Relaxed structures: R32 Ni3S2(10-11) on Pm-3m Ti3InN(100)

1 cell of Ni3S2(10-11) on 1 of Ti3InN(100), with [01-1-1] along [010]; the film is strained by +4.4% and +3.4% in the plane and −3.7% along its normal. The learned potential PET-MAD placed the film on the substrate, for up to three pairs of terminations. DFT then relaxed up to 6 Å on each side of the interface, with the rest of the substrate held and the rest of the film rigid, and the same atoms of each slab alone.

The interface (3 In, 3 N, 9 Ni, 6 S and 9 Ti atoms), relaxed in r2SCAN+rVV10:
30
Lattice="4.1785 0 0 0 4.1785 0 0 0 35.84" pbc="T T F"
In 4.177 4.176 6.929
Ti 2.088 2.089 7.117
Ti 2.091 0.002 9.05
Ti 4.174 2.088 9.046
N 2.086 2.091 9.17
In 0.001 0.003 11.196
Ti 2.092 2.092 11.207
Ti 2.094 0.008 13.303
Ti 0 2.092 13.306
N 2.088 2.1 13.281
In 0.007 0.004 15.414
Ti 2.098 2.079 15.391
N 2.107 2.116 17.422
Ti 2.118 0.018 17.671
Ti 0.013 2.066 17.728
S 0.039 4.139 18.903
Ni 2.086 2.163 19.311
Ni 4.156 1.454 20.428
Ni 1.104 3.551 21.202
S 2.086 1.467 21.31
Ni 2.18 2.555 23.213
S 0.073 3.559 23.212
Ni 0.066 1.502 24.189
S 2.143 1.463 25.098
Ni 1.116 3.608 25.182
Ni 2.261 2.475 27.019
S 0.106 3.548 27.136
Ni 0.121 1.512 28.097
Ni 1.35 3.664 28.907
S 2.151 1.544 29.023

The strained slab of R32 Ni3S2(10-11) alone (9 Ni and 6 S atoms), relaxed in r2SCAN+rVV10:
15
Lattice="4.1785 0 0 0 4.1785 0 0 0 23.04" pbc="T T F"
S 0.169 3.634 6.653
Ni 2.282 2.807 6.785
Ni 0.123 1.595 7.593
S 2.168 1.578 8.554
Ni 1.094 3.752 8.668
Ni 2.23 2.596 10.522
S 0.083 3.611 10.598
Ni 0.111 1.543 11.523
S 2.187 1.505 12.432
Ni 1.16 3.65 12.516
Ni 2.305 2.517 14.353
S 0.151 3.59 14.47
Ni 0.166 1.554 15.431
Ni 1.395 3.706 16.24
S 2.196 1.586 16.356

The interface (3 In, 3 N, 9 Ni, 6 S and 9 Ti atoms), relaxed in r2SCAN+rVV10:
30
Lattice="4.1785 0 0 0 4.1785 0 0 0 35.84" pbc="T T F"
N 2.089 2.086 6.834
Ti 4.175 2.089 7.087
Ti 2.086 4.175 7.089
In 4.176 0.002 9.077
Ti 2.086 2.091 9.063
Ti 2.089 0.003 11.144
Ti 4.171 2.086 11.143
N 2.084 2.092 11.168
In 0 0.001 13.244
Ti 2.089 2.093 13.236
Ti 0.003 2.09 15.333
N 2.088 2.074 15.325
Ti 2.1 4.163 15.355
Ti 2.114 2.035 17.423
In 0.006 4.168 17.447
Ni 0.056 1.971 19.213
S 2.033 2.983 19.556
Ni 2.134 0.902 20.242
S 0.031 0.936 21.25
Ni 3.239 3.044 21.344
Ni 0.178 1.914 23.242
S 2.222 2.929 23.32
Ni 2.242 0.864 24.243
S 0.14 0.825 25.152
Ni 3.292 2.97 25.236
Ni 0.258 1.837 27.073
S 2.282 2.91 27.19
Ni 2.297 0.874 28.151
Ni 3.526 3.026 28.961
S 0.149 0.906 29.076
